Relaxed surfaces of Y4CdS2 (Cmcm)

Miller indices refer to the conventional cell with roughly a = 3.9 Å, b = 12.8 Å, c = 13.5 Å. A slab's termination, or an adsorbate's site, needn't be the most stable one. Unless it was free, the lattice is the bulk crystal's, which may come from another functional.

A (130) slab (8 Cd, 16 S and 32 Y atoms), relaxed in PBEsol:
56
Lattice="8.682 0 0 0 13.4755 0 0 0 25.8686" pbc="T T F"
Cd 8.303 10.107 7.663
Y 2.653 10.107 7.976
S 3.329 7.505 8.149
S 3.329 12.708 8.149
Y 5.9 8.274 8.23
Y 5.9 11.94 8.23
S 6.872 0.877 8.734
S 6.872 5.861 8.734
Y 0.773 6.786 8.786
Y 0.773 13.428 8.786
Y 4.276 1.502 9.266
Y 4.276 5.235 9.266
Cd 1.816 3.369 9.42
Y 7.475 3.369 9.597
Y 0.18 10.107 10.592
Cd 5.791 10.107 10.608
Y 3.309 8.275 10.888
Y 3.309 11.938 10.888
S 0.71 7.552 11.287
S 0.71 12.661 11.287
Y 6.789 6.761 11.45
Y 6.789 13.452 11.45
S 4.23 0.795 11.823
S 4.23 5.943 11.823
Y 1.661 1.564 12.007
Y 1.661 5.174 12.007
Y 4.887 3.369 12.248
Cd 7.9 3.369 12.534
Cd 3.059 10.107 13.335
Y 6.073 10.107 13.621
Y 0.616 8.302 13.862
Y 0.616 11.912 13.862
S 6.729 7.533 14.046
S 6.729 12.681 14.046
Y 4.17 0.023 14.418
Y 4.17 6.715 14.418
S 1.567 0.814 14.582
S 1.567 5.924 14.582
Y 7.65 1.537 14.98
Y 7.65 5.2 14.98
Y 2.097 3.369 15.276
Cd 5.168 3.369 15.261
Y 3.484 10.107 16.272
Cd 0.461 10.107 16.449
Y 6.683 8.24 16.603
Y 6.683 11.973 16.603
Y 1.504 0.048 17.083
Y 1.504 6.69 17.083
S 4.088 7.614 17.134
S 4.088 12.599 17.134
Y 5.059 1.536 17.638
Y 5.059 5.202 17.638
S 7.63 0.768 17.719
S 7.63 5.97 17.719
Y 8.307 3.369 17.893
Cd 2.656 3.369 18.206

A (023) slab (12 Cd, 24 S and 48 Y atoms), relaxed in PBEsol:
84
Lattice="7.8195 0 0 1.9549 23.4616 0 0 0 26.331" pbc="T T F"
Y 3.914 2.541 8.115
Y 7.816 2.581 8.124
Y 1.955 19.438 8.122
Y 3.796 22.938 8.101
Y 7.933 22.939 8.099
Y 3.906 6.741 8.842
Y 7.823 6.727 8.851
S 5.867 8.584 8.931
S 1.952 8.585 8.951
S 3.984 20.531 9.271
S 7.746 20.531 9.271
Cd 1.972 4.4 9.455
Cd 5.848 4.409 9.462
S 3.91 0.366 9.613
S 1.955 12.259 9.601
S 5.865 12.298 9.624
Cd 1.955 16.531 9.593
S 7.819 0.442 9.715
Y 3.916 10.324 9.781
Y 7.814 10.325 9.781
Cd 5.865 16.473 10.041
Y 3.867 14.078 10.102
Y 7.862 14.077 10.102
Y 1.955 21.548 10.929
Y 5.865 21.531 10.88
Y 3.771 18.488 11.072
Y 7.958 18.489 11.072
Y 1.974 1.387 11.271
Y 5.845 1.386 11.272
Y 1.953 7.786 11.686
Y 5.867 7.771 11.663
Y 3.904 4.719 11.791
Y 7.825 4.714 11.785
Y 1.955 12.008 12.364
Y 5.864 12.046 12.383
S 3.903 13.853 12.73
S 7.826 13.853 12.73
S 7.821 2.304 12.947
S 3.908 2.311 12.96
Cd 3.942 9.701 13.041
Cd 7.787 9.703 13.043
Y 1.955 15.722 13.166
Y 5.865 15.722 13.166
Cd 3.942 21.74 13.288
Cd 7.787 21.742 13.29
S 1.953 5.677 13.384
S 5.866 5.671 13.371
S 3.903 17.59 13.602
S 7.826 17.59 13.601
Y 5.865 19.397 13.948
Y 1.955 19.435 13.967
Y 1.949 3.268 14.546
Y 5.87 3.263 14.54
Y 7.821 0.196 14.645
Y 3.908 0.211 14.668
Y 3.93 6.596 15.059
Y 7.8 6.595 15.06
Y 3.771 12.955 15.259
Y 7.958 12.955 15.259
Y 1.955 9.895 15.402
Y 5.864 9.912 15.451
Y 3.867 17.366 16.229
Y 7.862 17.366 16.229
Cd 5.864 14.97 16.29
Y 3.916 21.119 16.55
S 1.955 7.54 16.616
Y 7.813 21.119 16.55
S 5.865 7.616 16.718
Cd 1.955 14.913 16.738
S 5.865 19.145 16.707
S 1.955 19.185 16.731
Cd 3.927 3.573 16.869
Cd 7.802 3.582 16.876
S 3.983 10.912 17.06
S 7.745 10.913 17.06
S 1.957 22.859 17.38
S 5.862 22.859 17.4
Y 5.868 1.241 17.489
Y 1.951 1.255 17.48
Y 1.959 5.401 18.207
Y 5.86 5.441 18.216
Y 3.796 8.504 18.232
Y 7.934 8.505 18.23
Y 1.955 12.006 18.209

A (134) slab (10 Cd, 20 S and 40 Y atoms), relaxed in PBEsol:
70
Lattice="8.682 0 0 1.882 17.7362 0 0 0 27.1692" pbc="T T F"
Cd 7.1 0.282 7.838
Y 4.102 0.089 7.962
S 4.93 11.476 8.464
Y 8.76 14.936 8.522
S 3.495 2.544 8.733
Y 0.922 1.719 8.777
Y 6.055 3.267 9.409
S 8.641 4.148 9.394
Y 2.658 12.24 9.559
S 8.669 12.504 9.715
Y 3.29 16.058 9.881
Y 2.53 4.685 9.955
Y 4.982 9.335 9.959
Cd 6.35 15.857 10.08
Y 6.106 12.825 10.446
S 2.464 9.796 10.592
Cd 4.962 6.331 10.652
Y 8.8 17.592 10.81
Y 7.931 6.304 10.871
S 0.834 0.591 11.146
Y 3.416 1.419 11.377
Y 8.686 10.412 11.53
S 6.014 2.179 11.773
Y 9.332 14.178 11.912
Y 8.62 2.957 11.969
S 6.014 10.625 12.032
Y 2.511 7.585 12.13
Cd 3.735 14.033 12.118
S 8.633 7.988 12.833
Y 3.472 11 12.854
Cd 2.458 4.546 12.971
Y 5.506 4.511 13.007
Y 6.148 15.69 13.022
S 8.727 16.434 13.273
Y 6.041 8.364 13.585
Y 2.641 17.232 13.585
S 3.355 0.294 13.897
Y 5.934 1.038 14.147
Y 6.576 12.217 14.162
Cd 9.624 12.182 14.198
Y 8.61 5.728 14.315
S 3.449 8.74 14.337
Y 9.571 9.143 15.04
Cd 8.347 2.695 15.051
S 6.068 6.103 15.138
Y 3.462 13.771 15.201
Y 2.751 2.55 15.257
S 6.068 14.549 15.396
Y 3.396 6.316 15.639
Y 8.666 15.309 15.792
S 2.566 16.137 16.023
Y 4.151 10.424 16.298
Y 5.164 16.872 16.359
Cd 7.12 10.397 16.518
S 0.936 6.932 16.578
Y 5.976 3.903 16.723
Cd 5.732 0.871 17.09
Y 7.1 7.392 17.21
Y 9.552 12.043 17.215
Y 0.111 0.67 17.288
S 3.413 4.224 17.454
Y 0.742 4.488 17.61
S 3.441 12.58 17.775
Y 6.027 13.461 17.76
S 8.587 14.184 18.436
Y 2.478 15.009 18.393
Y 3.322 1.792 18.647
S 7.152 5.252 18.705
Y 7.98 16.639 19.208
Cd 4.982 16.446 19.331

A (023) slab (6 Cd, 12 S and 24 Y atoms), relaxed in PBEsol with the first 14 atoms held:
42
Lattice="3.9098 0 0 1.9549 23.4616 0 0 0 25.9251" pbc="T T F"
Y 1.955 1.371 11.327
Y 1.955 7.815 11.733
Y 3.91 4.708 11.767
Y 1.955 12.03 12.478
S 3.91 13.856 12.827
S 3.91 2.324 12.966
Cd 3.91 9.709 13.062
Y 1.955 15.722 13.166
Cd 3.91 21.734 13.269
S 1.955 5.658 13.365
S 3.91 17.587 13.504
Y 1.955 19.413 13.853
Y 3.91 0.167 14.598
Y 1.955 3.273 14.564
Y 3.91 2.6 8.125
Y 1.955 19.385 8.087
Y 3.91 22.938 8.056
Y 3.91 6.782 8.881
S 1.955 8.625 8.994
Cd 1.955 4.443 9.446
S 3.91 20.601 9.35
S 3.91 0.44 9.646
Cd 1.955 16.553 9.626
S 1.955 12.303 9.709
Y 3.91 10.359 9.837
Y 3.91 14.096 10.194
Y 1.955 21.582 10.882
Y 3.91 18.449 10.986
Y 3.91 6.546 15.064
Y 3.91 12.896 15.392
Y 1.955 9.879 15.461
Y 3.91 17.467 16.147
Cd 1.955 15.106 16.285
Y 3.91 21.131 16.498
S 1.955 19.217 16.644
S 1.955 7.523 16.66
Cd 3.91 3.562 16.881
S 3.91 10.792 17.087
S 1.955 22.853 17.35
Y 1.955 1.23 17.462
Y 1.955 5.39 18.239
Y 3.91 8.408 18.215

A (012) slab (8 Cd, 16 S and 32 Y atoms), relaxed in PBEsol:
56
Lattice="3.9098 0 0 0 28.9367 0 0 0 27.1963" pbc="T T F"
S 0 3.849 7.723
Y 0 14.599 8.772
S 1.955 20.617 8.776
Y 0 18.776 8.934
Y 1.955 4.956 9.045
S 1.955 24.341 8.96
Cd 1.955 28.517 8.953
Y 1.955 11.477 9.135
Y 0 26.151 9.233
Y 0 8.181 9.405
Y 0 22.454 9.387
Y 0 1.962 9.524
Cd 1.955 16.571 9.889
S 0 12.658 10.576
S 1.955 9.358 10.775
Cd 0 5.431 11.496
Y 1.955 20.211 11.59
Y 1.955 24.499 11.737
S 0 26.376 11.872
Y 1.955 13.869 12.052
Y 0 17.227 12.144
Y 1.955 28.308 12.091
S 0 1.298 12.174
Y 0 10.547 12.16
Y 1.955 3.177 12.334
Y 1.955 7.462 12.689
Cd 0 22.279 12.704
S 0 14.989 13.602
S 1.955 18.393 13.594
Cd 1.955 11.103 14.492
Y 0 25.92 14.507
Y 0 1.268 14.862
S 1.955 3.147 15.022
Y 1.955 22.834 15.036
Y 0 5.074 15.105
Y 1.955 16.154 15.052
Y 0 19.512 15.144
S 1.955 7.006 15.325
Y 0 8.882 15.459
Y 0 13.171 15.606
Cd 1.955 27.951 15.701
S 0 24.023 16.421
S 1.955 20.724 16.621
Cd 0 16.811 17.308
Y 1.955 2.484 17.673
Y 1.955 10.928 17.809
Y 1.955 25.201 17.792
Y 1.955 7.23 17.964
Y 0 21.905 18.062
Cd 0 4.864 18.243
S 0 9.041 18.236
Y 0 28.426 18.151
Y 1.955 14.606 18.262
S 0 12.764 18.421
Y 1.955 18.782 18.425
S 1.955 0.596 19.473

A (011) slab (6 Cd, 12 S and 24 Y atoms), relaxed in PBEsol with the first 20 atoms held:
42
Lattice="3.9098 0 0 0 18.5883 0 0 0 29.5364" pbc="T T F"
S 1.955 3.325 11.9
Y 0 16.287 12.023
Y 1.955 9.746 12.291
Cd 0 7.356 12.405
Y 1.955 0.75 12.604
S 0 11.467 12.995
Y 0 3.935 13.696
Y 1.955 13.229 13.696
S 0 14.991 14.396
Y 1.955 7.12 14.787
Cd 0 0.514 14.986
Y 1.955 16.711 15.1
Y 0 10.171 15.368
S 1.955 4.545 15.491
S 0 7.735 16.541
Y 1.955 2.108 16.664
Y 0 14.156 16.932
Cd 1.955 11.765 17.046
Y 0 5.16 17.245
S 1.955 15.877 17.636
Cd 1.955 2.601 7.761
Y 0 5.296 7.789
S 1.955 7.088 8.22
Y 1.955 18.078 9.264
Y 0 8.649 9.378
S 1.955 10.594 9.655
Y 0 2.711 10.12
Cd 1.955 14.871 10.168
Y 0 12.285 10.464
Y 1.955 5.75 10.725
S 0 0.14 10.885
Y 0 17.785 18.102
Y 1.955 8.279 18.37
S 1.955 0.756 19.211
Y 0 11.481 19.425
Cd 1.955 4.962 19.576
Y 0 2.554 19.677
Y 1.955 14.374 19.873
S 0 8.925 20.125
Y 0 6.521 21.247
S 1.955 12.079 21.217
Y 1.955 9.493 21.822

A (045) slab (10 Cd, 20 S and 40 Y atoms), relaxed in PBEsol with the first 30 atoms held:
70
Lattice="3.9098 0 0 1.9549 41.8444 0 0 0 26.9175" pbc="T T F"
S 3.91 1.363 11.407
Cd 3.91 39.145 11.352
Y 1.955 36.782 11.731
Y 1.955 11.075 11.773
Y 3.91 23.928 11.752
S 1.955 4.65 12.097
Cd 3.91 8.712 12.152
S 3.91 12.863 12.282
Y 1.955 27.215 12.483
Y 3.91 30.312 12.723
Y 1.955 14.692 12.783
Y 1.955 40.916 12.843
Y 1.955 2.168 13.083
S 3.91 16.52 13.284
Cd 3.91 20.671 13.414
S 1.955 24.734 13.469
Y 3.91 5.455 13.814
Y 1.955 18.308 13.793
Y 3.91 34.445 13.835
S 3.91 28.02 14.159
Cd 1.955 32.082 14.214
S 1.955 36.233 14.344
Y 1.955 8.741 14.545
Y 3.91 11.838 14.784
Y 3.91 38.062 14.845
Y 1.955 22.442 14.905
Y 3.91 25.539 15.144
S 1.955 39.891 15.346
Cd 3.91 2.198 15.476
S 1.955 6.26 15.531
Y 3.91 6.068 7.782
S 1.955 7.89 7.996
Cd 1.955 3.375 8.077
Y 3.91 22.414 8.419
Y 1.955 25.43 8.694
Y 3.91 9.565 8.974
S 1.955 11.485 9.008
S 3.91 19.931 9.305
Y 3.91 13.19 9.649
Cd 1.955 15.555 9.733
Y 1.955 29.564 9.797
Y 1.955 0.468 9.913
S 1.955 23.151 10.048
S 3.91 31.392 10.075
Cd 3.91 27.184 10.15
Y 3.91 3.832 10.392
Y 1.955 6.912 10.658
Y 3.91 17.687 10.808
Y 1.955 20.69 11.01
Y 1.955 33.056 11.06
S 3.91 35.008 11.108
Y 3.91 41.681 15.764
Y 3.91 16.048 15.89
Y 1.955 28.778 15.922
S 3.91 9.529 16.18
Cd 1.955 13.565 16.334
S 1.955 17.793 16.524
Y 3.91 19.739 16.568
Y 3.91 32.101 16.621
Y 1.955 35.07 16.75
Y 1.955 3.974 16.883
Y 3.91 7.066 17.221
Cd 1.955 25.606 17.486
Y 1.955 10.593 17.572
S 1.955 21.393 17.562
S 3.91 29.635 17.584
Y 3.91 23.219 17.837
S 1.955 32.9 18.327
Y 3.91 27.363 18.954
Y 1.955 30.391 19.205

A (013) slab (10 Cd, 20 S and 40 Y atoms), relaxed in PBEsol with the first 26 atoms held:
70
Lattice="3.9098 0 0 0 40.7064 0 0 0 25.7885" pbc="T T F"
Y 1.955 22.205 11.014
S 0 14.531 11.05
Y 0 3.538 11.606
S 1.955 11.213 11.57
Cd 0 24.389 11.781
Y 0 19.224 11.889
Y 0 39.985 12.032
S 1.955 38.133 12.19
Y 1.955 15.892 12.37
Y 0 36.245 12.37
S 1.955 34.358 12.55
Y 0 32.506 12.708
Y 0 12.56 12.851
Cd 0 7.395 12.959
Y 0 28.246 13.134
S 1.955 20.572 13.169
Y 1.955 9.579 13.725
S 0 17.254 13.69
Cd 1.955 30.43 13.9
Y 1.955 25.265 14.008
Y 1.955 5.32 14.151
S 0 3.468 14.309
Y 1.955 1.58 14.489
Y 0 21.933 14.489
S 0 40.399 14.669
Y 1.955 38.546 14.827
Y 0 7.007 7.724
S 1.955 25.998 7.844
Y 0 27.831 7.924
S 1.955 22.254 8.157
Y 1.955 3.796 8.3
Y 0 0.714 8.491
Y 0 20.448 8.546
Y 0 24.148 8.51
S 1.955 8.559 8.756
Y 0 16.199 8.98
Cd 0 36.195 9.159
S 0 5.156 9.526
Y 1.955 38.546 9.489
Y 1.955 13.194 9.742
Cd 1.955 18.342 9.721
S 0 32.082 9.936
Y 1.955 33.908 9.95
Y 0 9.722 10.335
Y 1.955 30.216 10.398
S 0 28.319 10.477
Y 1.955 26.477 10.578
Y 1.955 6.577 10.694
Cd 1.955 1.318 10.794
Cd 1.955 13.552 15.019
Y 1.955 18.628 15.008
Y 1.955 34.335 15.248
S 0 26.564 15.306
S 1.955 23.31 15.769
Y 0 15.717 15.871
Y 0 7.662 16.227
Y 0 11.389 16.179
Cd 0 36.708 16.153
Y 0 31.34 16.397
S 1.955 9.568 16.565
Y 1.955 28.027 16.55
Y 0 3.987 16.904
S 1.955 5.824 16.89
Y 0 24.527 17.119
S 1.955 32.81 17.319
Y 0 40.011 17.293
Cd 0 18.895 17.35
Y 1.955 21.393 17.619
Cd 1.955 1.632 17.665
S 0 29.169 17.854

A (116) slab (12 Cd, 24 S and 48 Y atoms), relaxed in PBEsol:
84
Lattice="6.6937 0 0 0.1574 26.1717 0 0 0 27.1351" pbc="T T F"
Y 2.208 24.514 7.838
Cd 1.334 1.461 8.104
S 3.25 22.059 8.152
S 5.754 5.141 8.603
S 3.322 8.31 8.593
Y 5.269 0.151 8.693
Y 3.701 3.466 8.783
Y 5.475 9.849 8.819
Y 1.133 6.806 9.077
Y 3.603 13.032 9.134
Y 4.413 19.847 9.249
S 5.469 17.361 9.285
Cd 0.738 12.149 9.458
Y 1.2 21.404 9.763
Y 6.594 15.017 9.925
S 2.171 18.948 10.158
Cd 0.367 24.339 10.159
Y 4.489 6.659 10.418
S 2.365 5.001 10.528
Y 4.192 23.297 10.461
S 4.608 1.855 10.625
Y 0.104 3.51 10.581
Y 2.373 0.289 10.684
Y 2.544 9.923 10.672
Y 3.391 16.672 10.951
S 4.493 14.184 11.317
Cd 6.551 8.753 11.446
Y 6.693 18.23 11.571
Y 5.532 11.709 11.786
Cd 5.816 21.197 11.982
S 1.111 15.823 12.142
Y 3.358 3.378 12.415
S 1.12 1.852 12.49
Y 5.59 0.259 12.559
Y 3.031 20.063 12.587
S 3.521 24.83 12.611
Y 1.569 6.502 12.681
Y 2.285 13.414 12.663
Y 1.32 23.261 12.777
S 3.325 10.925 13.108
Cd 5.398 5.594 13.186
Y 5.701 14.971 13.527
Y 4.419 8.523 13.608
Cd 4.721 17.9 13.95
S 0.1 12.568 14.027
Y 2.106 0.232 14.358
Y 0.394 3.431 14.548
Y 1.14 10.079 14.472
Y 1.856 16.992 14.454
S 6.756 24.835 14.524
S 2.305 21.641 14.646
Y 4.53 23.235 14.577
Y 6.761 20.116 14.72
S 2.315 7.671 14.994
Cd 4.303 2.296 15.153
Y 4.587 11.784 15.349
Y 3.427 5.264 15.564
Cd 3.568 14.741 15.689
S 5.626 9.309 15.818
Y 6.728 6.822 16.184
Y 0.881 13.57 16.463
S 5.512 21.638 16.51
Y 1.053 23.204 16.451
S 1.061 18.493 16.607
Y 3.321 19.983 16.554
Y 5.927 0.196 16.674
Y 5.63 16.835 16.717
S 1.254 4.545 16.977
Cd 3.216 25.326 16.976
Y 3.525 8.476 17.21
Y 2.226 2.089 17.372
Cd 2.687 11.345 17.677
S 4.651 6.132 17.85
Y 5.707 3.647 17.887
Y 6.516 10.462 18.001
Y 2.292 16.688 18.058
Y 4.645 13.644 18.316
Y 6.418 20.028 18.352
Y 4.85 23.342 18.442
S 0.103 15.183 18.542
S 4.365 18.353 18.532
S 0.176 1.434 18.983
Cd 2.092 22.033 19.032
Y 1.375 25.151 19.297

A (012) slab (8 Cd, 16 S and 32 Y atoms), relaxed in PBEsol with the first 25 atoms held:
56
Lattice="3.9098 0 0 0 28.9367 0 0 0 26.4107" pbc="T T F"
Cd 1.955 28.638 11.475
Y 0 14.636 11.72
Y 0 18.912 11.923
S 1.955 20.768 12.038
Y 1.955 4.826 12.124
Y 0 8.193 12.136
Y 1.955 11.56 12.148
Y 0 22.661 12.136
S 1.955 24.555 12.235
Y 0 26.41 12.35
Y 0 1.75 12.552
Cd 1.955 16.685 12.798
S 1.955 9.346 13.641
S 0 12.705 13.613
Cd 0 5.366 14.456
Y 1.955 20.302 14.701
Y 1.955 24.577 14.904
S 0 26.433 15.019
Y 0 10.492 15.106
Y 1.955 13.858 15.118
Y 0 17.225 15.13
Y 1.955 28.327 15.118
S 0 1.284 15.216
Y 1.955 3.139 15.331
Y 1.955 7.415 15.534
S 0 1.624 7.704
S 1.955 26.904 7.706
Y 1.955 8.97 8.829
Y 0 28.206 8.846
S 0 15.035 8.895
Y 1.955 13.199 9.022
Cd 0 22.833 8.983
Y 0 5.919 9.129
S 0 18.73 9.137
Y 1.955 2.495 9.198
Y 1.955 20.518 9.388
Y 1.955 16.855 9.522
Y 1.955 25.154 9.586
Cd 0 10.958 9.898
S 1.955 7.01 10.633
S 0 3.711 10.68
Cd 0 22.379 15.828
S 0 15.049 16.624
S 1.955 18.382 16.576
Cd 1.955 11.084 17.369
Y 0 25.709 17.64
Y 0 5.159 17.732
Y 0 1.454 17.864
Y 0 19.693 17.886
S 1.955 3.263 18.12
Y 1.955 16.184 18.099
Y 0 8.829 18.231
Y 1.955 22.731 18.205
Cd 1.955 28.005 18.3
S 1.955 6.985 18.353
Y 0 13.097 18.424

A (045) slab (10 Cd, 20 S and 40 Y atoms), relaxed in PBEsol with the first 30 atoms held:
70
Lattice="3.9098 0 0 1.9549 41.8444 0 0 0 26.9386" pbc="T T F"
Cd 1.955 15.774 11.373
S 3.91 19.836 11.428
Y 1.955 0.558 11.773
Y 3.91 13.411 11.752
Y 1.955 29.548 11.794
S 1.955 23.123 12.118
Cd 3.91 27.185 12.173
S 3.91 31.336 12.303
Y 3.91 3.844 12.505
Y 1.955 6.941 12.744
Y 1.955 33.165 12.804
Y 3.91 17.545 12.864
Y 1.955 20.642 13.104
S 3.91 34.994 13.305
Cd 3.91 39.145 13.435
S 3.91 1.363 13.49
Y 3.91 23.928 13.835
Y 1.955 36.782 13.814
Y 1.955 11.075 13.856
S 1.955 4.65 14.18
Cd 3.91 8.712 14.235
S 3.91 12.863 14.365
Y 1.955 27.215 14.566
Y 3.91 30.312 14.806
Y 1.955 14.692 14.866
Y 1.955 40.916 14.926
Y 1.955 2.168 15.165
S 3.91 16.52 15.367
Cd 3.91 20.671 15.497
S 1.955 24.734 15.552
Y 3.91 24.59 7.812
S 1.955 26.416 8.034
Cd 1.955 21.892 8.086
Y 1.955 37.244 8.076
Y 3.91 40.809 8.352
Y 3.91 2.073 8.703
Y 3.91 28.098 9.011
S 1.955 30.045 9.06
Cd 1.955 34.291 9.367
S 3.91 38.362 9.428
Y 3.91 31.791 9.699
Y 3.91 6.187 9.817
Y 1.955 18.947 9.934
S 1.955 41.625 10.019
S 1.955 8.018 10.096
Cd 1.955 3.806 10.168
Y 3.91 22.308 10.411
Y 1.955 25.392 10.683
Y 3.91 36.075 10.875
Y 1.955 39.204 11.042
Y 3.91 9.682 11.079
S 1.955 11.635 11.129
Y 1.955 18.31 15.785
Y 3.91 5.418 15.943
Cd 1.955 32.37 15.91
Y 3.91 34.689 15.942
S 3.91 27.989 16.262
Y 1.955 8.727 16.643
S 1.955 36.384 16.582
Y 3.91 38.292 16.605
Y 3.91 11.693 16.765
Y 1.955 22.462 16.915
Y 3.91 25.504 17.172
Cd 3.91 2.295 17.507
S 1.955 6.262 17.613
S 1.955 39.933 17.608
Y 3.91 41.756 17.873
S 3.91 9.529 18.352
Y 1.955 4.007 19.015
Y 3.91 7.022 19.234
